Relaxed surfaces of Y3Sc2Ga3O12 (Ia-3d)

Miller indices refer to the conventional cell with roughly a = 12.5 Å. A slab's termination, or an adsorbate's site, needn't be the most stable one. Unless it was free, the lattice is the bulk crystal's, which may come from another functional.

A (332) slab (48 Ga, 192 O, 32 Sc and 48 Y atoms), relaxed in r2SCAN with the first 144 atoms held:
320
Lattice="17.6527 0 0 0 20.6997 0 0 0 27.6895" pbc="T T F"
Sc 0 1.882 11.642
Sc 8.826 1.882 11.642
Y 6.62 7.057 11.642
Y 15.446 7.057 11.642
Sc 0 12.232 11.642
Sc 8.826 12.232 11.642
Y 2.207 17.407 11.642
Y 11.033 17.407 11.642
Ga 1.103 5.175 11.975
Y 9.93 5.175 11.975
Y 7.723 15.525 11.975
Ga 16.549 15.525 11.975
O 15.122 4.748 12.056
O 12.124 9.383 12.083
O 2.531 15.097 12.056
O 5.529 19.732 12.083
O 5.261 8.925 12.164
O 12.392 19.275 12.164
O 10.709 1.202 12.258
O 2.799 5.842 12.275
O 6.944 11.552 12.258
O 14.853 16.192 12.275
O 3.647 2.844 12.392
O 14.006 13.194 12.392
Y 5.516 1.411 12.64
Ga 14.343 1.411 12.64
Ga 3.31 11.761 12.64
Y 12.136 11.761 12.64
O 0.766 3.513 12.708
O 16.887 13.863 12.708
O 7.71 0.532 12.79
O 12.971 2.632 12.842
O 17.384 6.108 12.787
O 7.979 8.648 12.751
O 9.942 10.882 12.79
O 4.682 12.982 12.842
O 0.268 16.458 12.787
O 9.674 18.998 12.751
O 16.039 2.068 12.963
Sc 4.413 4.704 12.973
Sc 13.24 4.704 12.973
O 10.44 7.341 12.982
Ga 6.62 9.879 12.973
Ga 15.446 9.879 12.973
O 1.614 12.418 12.963
Sc 4.413 15.054 12.973
Sc 13.24 15.054 12.973
O 7.213 17.691 12.982
Ga 2.207 20.229 12.973
Ga 11.033 20.229 12.973
O 13.508 6.777 13.103
O 4.145 17.127 13.103
O 0.848 0.761 13.194
O 9.095 3.301 13.158
O 8.06 5.896 13.237
O 1.116 8.877 13.155
O 16.805 11.111 13.194
O 8.558 13.651 13.158
O 9.593 16.245 13.237
O 16.537 19.227 13.155
Y 3.31 7.998 13.305
Ga 12.136 7.998 13.305
Ga 5.516 18.347 13.305
Y 14.343 18.347 13.305
O 5.179 6.565 13.553
O 12.473 16.915 13.553
O 6.027 3.567 13.67
O 15.771 8.207 13.687
O 11.626 13.917 13.67
O 1.882 18.557 13.687
O 3.566 0.484 13.781
O 14.087 10.834 13.781
O 14.356 0.026 13.862
O 11.357 4.661 13.889
O 3.297 10.376 13.862
O 6.295 15.011 13.889
Ga 7.723 4.234 13.97
Y 16.549 4.234 13.97
Y 1.103 14.584 13.97
Ga 9.93 14.584 13.97
Y 2.207 2.352 14.303
Y 11.033 2.352 14.303
Sc 0 7.527 14.303
Sc 8.826 7.527 14.303
Y 6.62 12.702 14.303
Y 15.446 12.702 14.303
Sc 0 17.877 14.303
Sc 8.826 17.877 14.303
Ga 7.723 0.47 14.636
Y 16.549 0.47 14.636
Y 1.103 10.82 14.636
Ga 9.93 10.82 14.636
O 11.357 0.043 14.717
O 14.356 4.678 14.744
O 6.295 10.393 14.717
O 3.297 15.028 14.744
O 3.566 4.22 14.825
O 14.087 14.57 14.825
O 6.027 1.138 14.936
O 1.882 6.847 14.92
O 11.626 11.487 14.936
O 15.771 17.197 14.92
O 12.473 8.489 15.054
O 5.179 18.839 15.054
Ga 5.516 7.057 15.301
Y 14.343 7.057 15.301
Y 3.31 17.407 15.301
Ga 12.136 17.407 15.301
O 9.095 1.403 15.448
O 0.848 3.944 15.412
O 9.593 9.159 15.369
O 8.558 11.753 15.448
O 16.805 14.293 15.412
O 8.06 19.508 15.369
O 16.537 6.177 15.451
O 4.145 8.277 15.504
O 1.116 16.527 15.451
O 13.508 18.627 15.504
Sc 4.413 0 15.634
Sc 13.24 0 15.634
O 16.039 2.637 15.643
Ga 2.207 5.175 15.634
Ga 11.033 5.175 15.634
O 7.213 7.713 15.625
Sc 4.413 10.35 15.634
Sc 13.24 10.35 15.634
O 1.614 12.987 15.643
Ga 6.62 15.525 15.634
Ga 15.446 15.525 15.634
O 10.44 18.063 15.625
O 12.971 2.073 15.764
O 7.71 4.173 15.817
O 0.268 8.946 15.819
O 4.682 12.423 15.764
O 9.942 14.522 15.817
O 17.384 19.296 15.819
O 0.766 1.191 15.898
O 9.674 6.406 15.856
O 16.887 11.541 15.898
O 7.979 16.756 15.856
Y 5.516 3.293 15.966
Ga 14.343 3.293 15.966
Ga 3.31 13.643 15.966
Y 12.136 13.643 15.966
Ga 1.913 8.563 8.111
O 0.067 8.748 8.112
Ga 15.738 18.914 8.118
O 17.588 19.118 8.129
O 1.982 6.782 8.234
O 15.69 17.13 8.219
O 3.04 9.889 8.327
O 14.612 20.24 8.325
O 11.192 13.794 8.613
Y 1.12 3.54 9.008
Y 16.575 13.931 8.994
Sc 0.005 6.8 9.129
Sc 17.639 17.155 9.12
Y 11.012 11.789 9.213
Y 15.228 1.386 9.317
Y 2.45 11.737 9.326
O 3.181 3.789 9.417
O 14.531 14.176 9.4
O 1.575 16.081 9.433
O 11.763 0.37 9.521
O 14.069 3.186 9.503
O 16.022 5.813 9.514
O 11.334 9.573 9.472
O 5.857 10.77 9.506
Y 16.528 9.916 9.602
Ga 7.478 10.064 9.649
O 3.627 13.548 9.576
Y 1.161 20.242 9.614
Ga 10.166 20.308 9.682
O 5.062 7.477 9.825
O 12.583 17.851 9.812
O 8.977 11.031 9.908
O 6.341 18.39 9.941
O 16.806 2.981 9.961
Y 3.472 6.07 10.025
O 0.869 13.305 9.961
Y 14.138 16.412 10.018
O 3.725 17.794 10.005
O 1.596 1.724 10.132
O 1.041 5.329 10.137
O 13.659 7.414 10.113
O 7.873 8.428 10.135
O 16.064 12.096 10.122
O 16.616 15.695 10.148
O 8.651 0.431 10.162
Sc 4.493 9.276 10.239
O 13.101 11.477 10.239
Ga 10.877 14.611 10.197
Ga 5.302 16.957 10.201
O 9.754 18.654 10.164
Sc 13.163 19.641 10.226
O 4.468 0.947 10.301
Ga 15.347 4.259 10.266
Ga 12.231 6.369 10.288
Ga 2.287 14.604 10.264
O 10.549 6.842 10.368
Sc 13.026 9.39 10.362
Sc 4.601 19.685 10.407
O 16.946 0.227 10.506
O 0.735 10.583 10.503
Ga 3.415 2.386 10.597
O 17.313 8.042 10.641
Ga 14.276 12.818 10.602
O 0.361 18.388 10.647
Y 12.006 2.452 10.693
O 10.063 3.239 10.687
Ga 6.804 4.178 10.732
O 7.981 5.464 10.66
Y 5.632 12.772 10.683
O 7.526 13.611 10.712
O 9.596 15.793 10.698
O 2.691 8.25 10.793
O 14.972 18.598 10.784
O 14.062 0.782 10.94
O 3.603 11.119 10.947
O 6.846 2.477 11.109
O 12.287 4.786 11.137
O 5.237 5.062 11.094
O 10.753 12.849 11.112
O 12.38 15.427 11.088
O 5.521 15.45 11.103
Y 9.871 8.815 11.156
O 15.104 9.439 11.153
O 2.592 19.755 11.195
Ga 1.127 8.955 11.376
Ga 16.532 19.3 11.372
Y 7.913 19.36 11.354
O 3.72 1.878 16.234
O 14.835 9.157 16.208
O 13.925 12.177 16.238
O 2.843 19.538 16.24
O 10.651 3.544 16.379
O 12.408 6.094 16.42
O 2.562 10.211 16.387
O 7.006 13.886 16.359
O 5.275 16.474 16.416
O 15.088 20.566 16.411
O 5.549 5.656 16.483
Y 7.669 10.03 16.548
Y 9.908 20.327 16.625
Ga 16.559 9.884 16.726
O 12.064 16.137 16.676
Ga 1.08 20.238 16.727
Sc 8.768 2.678 17.027
Y 11.181 7.957 16.997
Y 2.078 8.071 16.987
Y 6.549 18.399 17.043
Y 15.632 18.45 17.007
Sc 0.055 2.979 17.08
Sc 8.949 13.032 17.119
Sc 17.517 13.291 17.105
Y 9.831 16.358 17.122
O 2.765 5.825 17.226
Y 7.667 6.021 17.244
O 12.36 9.719 17.302
O 15.065 16.167 17.259
Ga 16.713 6.148 17.395
Ga 0.953 16.472 17.399
O 5.471 20.238 17.368
O 5.476 10.343 17.47
O 10.807 12.373 17.471
O 12.133 20.566 17.492
O 6.789 2.246 17.554
O 13.748 3.757 17.638
O 3.915 14.144 17.623
O 2.764 17.098 17.628
O 14.893 6.784 17.656
Y 11.995 2.422 17.816
Y 5.666 12.792 17.804
O 16.696 4.426 17.855
O 0.338 7.269 17.938
O 0.862 14.755 17.872
O 10.014 1.445 17.954
O 7.667 11.781 17.973
O 17.355 17.627 17.956
Ga 3.234 2.258 18.075
Ga 14.267 12.562 18.117
O 13.097 14.043 18.077
O 8.228 19.722 18.062
O 1.598 2.847 18.238
Sc 4.429 5.692 18.219
Sc 13.316 5.672 18.225
O 15.95 13.085 18.249
Sc 13.471 15.939 18.174
Sc 4.382 16.06 18.211
Ga 12.325 18.996 18.304
O 4.595 3.632 18.354
Ga 5.462 8.79 18.351
Y 14.248 8.962 18.439
Ga 11.604 11.028 18.357
O 9.08 14.676 18.441
O 8.638 4.186 18.547
O 7.301 8.547 18.462
O 16.145 9.83 18.469
Y 3.367 19.351 18.461
O 1.38 20.059 18.476
Ga 5.838 0.828 18.63
O 4.105 7.76 18.624
O 10.638 18.334 18.634
O 9.558 6.813 18.712
O 10.136 9.727 18.729
O 5.142 17.851 18.742
O 13.682 17.994 18.697
O 12.476 7.404 18.766
O 8.047 17.128 18.795
Ga 10.133 5.094 18.948
O 3.98 0.834 18.979
O 6.367 5.668 19.022
Ga 7.556 15.385 19.001
O 11.691 4.367 19.144
O 13.288 11.259 19.108
O 5.966 14.713 19.159
Y 6.58 3.479 19.411
Sc 8.889 18.75 19.431
Sc 8.968 8.515 19.471
O 6.629 1.451 20.121

A (321) slab (48 Ga, 192 O, 32 Sc and 48 Y atoms), relaxed in r2SCAN with the first 113 atoms held:
320
Lattice="10.8101 0 0 -3.6034 26.965 0 0 0 28.6442" pbc="T T F"
O 9.07 11.507 11.907
O 1.863 17.404 11.942
O 5.894 9.855 11.953
O 3.665 12.034 12.009
O 8.52 14.552 12.317
O 7.268 17.053 12.348
O 5.343 26.022 12.446
O -0.906 23.229 12.517
O 9.476 1.797 12.592
O 6.739 1.868 12.654
Ga 9.909 6.019 12.654
Y 8.108 9.39 12.654
O 0.489 13.552 12.664
Y 2.703 19.501 12.654
Ga 0.901 22.872 12.654
O 6.718 7.386 12.808
O 1.334 3.373 12.943
O 4.071 3.462 12.913
O 0.906 6.316 12.894
O -0.062 26.198 12.954
Y 2.703 1.445 13.071
Y 4.504 8.186 13.071
Sc 0 11.556 13.071
Sc 5.405 11.556 13.071
Y 6.306 14.927 13.071
Y -2.703 21.668 13.071
Sc -1.802 25.039 13.071
Sc 3.603 25.039 13.071
O -0.906 16.797 13.248
O -1.334 19.74 13.199
O 6.739 19.651 13.23
O 7.268 23.88 13.189
O 4.092 15.727 13.334
Ga 9.909 0.241 13.488
Y 8.108 3.611 13.488
O -0.489 9.561 13.478
Y 2.703 13.723 13.488
Ga 0.901 17.094 13.488
O 4.071 21.245 13.488
O 1.334 21.316 13.55
O -2.697 26.849 13.625
O 1.863 24.056 13.696
O 3.542 6.06 13.794
O 2.291 8.561 13.825
O 7.145 11.079 14.134
O 8.947 5.709 14.2
O 1.74 11.606 14.235
O 4.916 13.258 14.19
Ga 6.306 1.204 14.322
Ga 4.504 4.574 14.322
Y -0.901 14.686 14.322
Y 8.108 18.057 14.322
O 4.51 10.172 14.362
O 1.313 15.526 14.374
O 1.334 18.648 14.388
O 4.071 18.63 14.48
O 6.311 4.855 14.582
O 4.499 23.959 14.626
O 3.115 26.389 14.595
O 4.499 1.119 14.695
Ga 0.901 3.371 14.739
Sc 1.802 6.741 14.739
Sc 7.207 6.741 14.739
Ga 2.703 10.112 14.739
Ga 4.504 16.853 14.739
Sc 0 20.224 14.739
Sc 5.405 20.224 14.739
Ga 6.306 23.594 14.739
O -0.895 12.363 14.784
O 8.102 8.628 14.896
O 7.696 14.059 14.883
O 6.311 16.488 14.852
O 6.739 21.817 14.998
O 9.904 3.311 15.117
O -1.334 21.8 15.09
O -1.313 24.921 15.104
O 1.863 1.877 15.243
Ga -0.901 8.908 15.156
Ga 8.108 12.279 15.156
Y 2.703 22.391 15.156
Y 0.901 25.761 15.156
O 9.497 0.225 15.289
O 7.268 2.404 15.345
O 5.467 7.774 15.278
O 1.313 4.922 15.653
O 0.062 7.422 15.684
O -1.863 16.392 15.782
O 2.697 13.598 15.853
O -1.334 19.132 15.928
O 4.092 3.921 16
Y 6.306 9.871 15.99
Ga 4.504 13.242 15.99
O 6.739 19.203 15.99
Ga -0.901 23.354 15.99
Y -2.703 26.724 15.99
O 6.718 24.721 16.144
O 4.071 20.796 16.249
O 0.906 23.651 16.231
O 3.542 16.568 16.29
O 1.334 20.708 16.279
Sc 3.603 1.926 16.407
Sc 9.008 1.926 16.407
Y 9.909 5.297 16.407
Y 0.901 12.038 16.407
Sc 1.802 15.409 16.407
Sc 7.207 15.409 16.407
Y 2.703 18.779 16.407
Y 4.504 25.52 16.407
O 2.27 10.11 16.535
O 0.062 14.249 16.525
O 2.697 7.167 16.584
O -0.468 10.021 16.566
O 7.696 6.096 16.67
O 8.629 13.5 7.071
O 0.957 14.749 7.646
O 8.3 8.008 7.792
O 0.921 2.776 7.937
O 0.489 11.014 7.883
O 4.323 1.043 8.008
Ga 10.234 1.793 7.988
Y 6.487 7.086 7.959
O 2.59 8.49 7.986
O -0.534 18.424 8.04
Ga -0.822 20.197 8.023
O -0.762 24.291 7.961
O 6.639 4.65 8.133
Sc 7.198 12.71 8.061
O -2.614 20.278 8.085
Sc -0.29 26.051 8.141
O 4.294 6.242 8.214
Sc 5.317 26.118 8.224
Ga 1.173 9.409 8.265
Sc 1.711 12.619 8.252
O 3.387 13.84 8.271
Ga 2.498 15.368 8.316
Ga 4.54 22.488 8.346
O 6.03 14.144 8.527
Y -1.09 14.529 8.503
O 5.884 17.387 8.503
O 5.405 20.987 8.486
O 2.787 22.648 8.535
O 4.994 24.231 8.585
O 1.73 0.096 8.685
Ga 4.957 4.694 8.727
O 0.054 21.55 8.695
O 3.493 26.615 8.734
Ga 5.899 1.049 8.76
Y 7.995 18.183 8.807
O 2.357 19.39 8.814
O 9.855 5.739 9.086
Y 2.496 2.2 9.224
O 5.453 8.547 9.195
O 6 11.483 9.246
Ga 6.251 15.767 9.279
O 2.895 16.765 9.343
Y 4.453 19.003 9.292
O 2.929 11.555 9.391
Ga 0.715 5.483 9.524
Sc 3.602 7.715 9.509
Sc 9.058 7.756 9.542
O 8.143 15.991 9.463
O 7.609 23.186 9.498
O 0.016 8.884 9.602
O 8.518 12.879 9.631
Sc 1.825 21.131 9.644
Sc 7.211 21.258 9.647
Y 8.186 4.322 9.743
O 0.373 13.042 9.692
Y 0.923 17.925 9.747
O 9.459 2.413 9.831
O 6.678 2.178 9.899
O 4.11 3.713 9.935
O 7.367 6.533 9.946
Y -0.831 11.042 9.87
Y -1.003 23.303 9.856
Y 2.654 24.419 9.873
O 0.667 25.537 9.87
O 6.203 26.425 9.908
Y 4.599 13.105 10.027
Ga 6.307 9.896 10.081
O 6.697 19.288 10.236
Ga -2.756 26.735 10.231
O 1.38 4.006 10.331
O 1.843 6.667 10.294
O 8.161 9.564 10.278
O -0.044 15.741 10.389
O -1.364 18.214 10.594
O 3.545 20.74 10.82
O 1.315 22.925 10.846
O 5.339 15.371 10.857
O -1.892 21.224 10.875
Ga 2.716 10.804 11.028
Ga 0.856 14.258 11.009
Y 6.435 24.211 11.03
Y 8.122 0.781 11.067
O 1.305 1.331 11.071
O 0.893 19.819 11.062
O -2.297 25.211 11.072
O 4.089 1.282 11.159
O 3.094 9 11.197
O 2.666 14.48 11.223
O 4.485 6.526 11.258
Sc -0.017 2.891 11.404
Sc 5.374 2.866 11.431
Ga 6.308 6.262 11.417
O 0.886 10.715 11.408
Ga 8.079 12.978 11.418
Sc 3.587 16.309 11.384
Sc -1.781 16.366 11.401
Ga -0.905 19.792 11.427
Ga 0.924 26.488 11.43
O 4.458 18.232 11.49
O 6.292 21.973 11.483
O 4.123 23.706 11.465
O 2.753 26.15 11.505
O 6.736 4.443 11.598
O 9.541 7.571 11.733
O 9.485 4.458 11.77
Y 2.697 5.118 11.85
Y 0.893 8.414 11.814
O 6.302 12.956 11.825
Ga 6.263 18.533 11.842
Ga 4.506 21.903 11.832
Ga 4.493 7.43 16.772
O 7.707 11.58 16.815
O 4.931 11.674 16.844
Ga -0.895 17.588 16.825
Y -2.656 20.915 16.792
Y 6.389 4.079 16.859
O -0.521 26.92 16.905
O 5.509 14.404 16.981
O 0.924 17.256 17.034
O 2.234 25.928 17.231
O 3.557 23.446 17.302
O -0.059 1.468 17.38
O 8.522 3.638 17.541
O -1.833 23.049 17.537
O 8.104 0.481 17.569
O 5.368 2.027 17.557
Ga 4.628 21.879 17.625
Y 2.749 4.996 17.69
O 4.957 5.91 17.703
Y 0.825 8.476 17.705
O 4.878 8.96 17.725
Ga 6.268 18.662 17.695
O 7.639 9.02 17.844
O 6.426 22.075 17.776
O 6.54 16.807 17.884
O 4.477 18.624 18.003
Ga 6.365 0.541 18.119
O 2.709 2.729 18.062
Ga 8.055 7.197 18.127
Sc 8.988 10.531 18.125
Sc 3.625 10.631 18.061
Ga -0.871 14.201 18.072
O 8.09 14.313 18.15
Ga 0.931 20.757 18.094
Sc 1.555 24.1 18.137
O 9.892 6.852 18.203
Sc 7.223 24.073 18.177
O 0.544 4.39 18.268
O 2.145 12.111 18.327
O -2.74 25.962 18.271
O 2.254 15.148 18.413
O -1.642 17.584 18.443
O -0.885 20.574 18.368
Y 4.372 16.011 18.541
Ga 0.914 2.545 18.572
Y 6.07 12.736 18.556
O 7.347 19.688 18.726
O 5.418 25.074 18.727
Ga -1.019 26.425 18.66
O -0.705 12.41 18.821
O 1.879 19.332 18.752
O 1.061 22.351 18.955
O -0.366 9.671 19.197
Y 9.823 0.405 19.286
O 6.376 3.986 19.313
O 1.669 6.795 19.324
O 6.489 16.544 19.334
Ga 4.148 23.923 19.294
O -0.037 24.887 19.265
O 2.374 9.499 19.382
O -0.299 15.289 19.376
Y 1.02 17.047 19.402
Y 4.417 2.498 19.548
Ga 8.219 3.508 19.481
O 4.995 11.002 19.458
Ga 2.664 13.653 19.493
O 4.478 13.959 19.453
O 4.409 22.13 19.494
Sc -0.13 5.663 19.621
O 7.012 7.072 19.595
Y 6.13 9.186 19.596
Y -1.143 22.558 19.642
O 3.761 4.603 19.738
Sc 5.421 5.746 19.667
O 7.716 11.336 19.671
Sc -1.639 19.26 19.73
Sc 3.706 19.066 19.836
O 5.932 0.695 19.9
Ga 2.954 7.877 19.919
O 7.651 23.328 19.948
O 2.639 24.654 19.92
O 3.324 0.517 19.977
O 0.619 1.599 20.034
O 8.498 1.835 19.978
Y 1.007 11.239 19.994
O 3.142 17.19 20.021
Ga 8.691 12.807 20.074
Y -2.128 16.102 20.13
Y 6.557 21.257 20.148
O 9.169 4.822 20.311
O 4.596 7.637 20.462
Y 1.231 26.106 20.657
O -0.724 17.758 20.758
O 5.17 19.792 20.799
O -2.101 20.915 20.752
O 1.755 12.972 20.879
O 8.386 14.139 21.117
